Relaxed structures from a DFT study of a free-standing (110) film of 2 cation layers cut from tetragonal (P42/nmc) HfO2; indexed on a 3.6 × 3.6 × 5.2 Å cell, bare

They can include metastable forms, forms that only their symmetry keeps from distorting, and reference structures, such as a clean host or a free molecule. Many lattices were held, and may come from another functional. Learned potentials proposed many of the starting structures, and made any amorphous part.

A film (4 Hf and 8 O atoms), relaxed in r2SCAN+rVV10:
12
Lattice="5.0421 0 0 0 5.1571 0 0 0 18.2" pbc="T T F"
O 0.872 0.901 6.98
O 1.723 3.479 6.98
Hf 0.399 2.508 8.013
Hf 2.195 5.086 8.013
O 3.766 1.2 8.703
O 3.87 3.779 8.703
O 1.349 1.371 9.497
O 1.245 3.95 9.497
Hf 4.716 0.064 10.187
Hf 2.92 2.642 10.187
O 4.244 1.671 11.22
O 3.393 4.249 11.22

A film (4 Hf and 8 O atoms), relaxed in r2SCAN+rVV10:
12
Lattice="5.0421 0 0 0 5.1571 0 0 0 18.5" pbc="T T F"
O 4.031 1.68 7.005
O 1.509 4.258 7.006
Hf 2.806 0.412 7.878
Hf 0.285 2.991 7.878
O 1.365 1.52 8.707
O 3.886 4.099 8.707
O 3.598 1.189 9.793
O 1.077 3.767 9.793
Hf 2.157 2.297 10.621
Hf 4.678 4.875 10.622
O 0.932 1.029 11.494
O 3.453 3.608 11.495

A film (4 Hf and 8 O atoms), relaxed in r2SCAN+rVV10 with its symmetry held:
12
Lattice="5.0421 0 0 0 5.1571 0 0 0 18.5" pbc="T T F"
O 3.244 1.592 6.985
O 4.319 4.17 6.985
Hf 4.796 2.488 7.946
Hf 2.767 5.066 7.946
O 3.782 0.991 9.25
O 1.261 1.668 9.25
O 3.782 3.569 9.25
O 1.261 4.247 9.25
Hf 2.767 2.488 10.554
Hf 4.796 5.066 10.554
O 4.319 1.592 11.515
O 3.244 4.17 11.515

A film (4 Hf and 8 O atoms), relaxed in r2SCAN+rVV10:
12
Lattice="5.0421 0 0 0 5.1571 0 0 0 18.9" pbc="T T F"
O 3.451 4.61 6.991
O 2.442 2.098 7.475
Hf 4.167 3.098 7.905
Hf 2.396 0.376 8.393
O 0.739 4.33 8.537
O 4.176 1.38 9.312
O 3.379 3.923 9.587
O 1.776 0.973 10.363
Hf 0.119 4.928 10.507
Hf 3.39 2.205 10.995
O 0.074 3.205 11.422
O 4.107 0.693 11.909
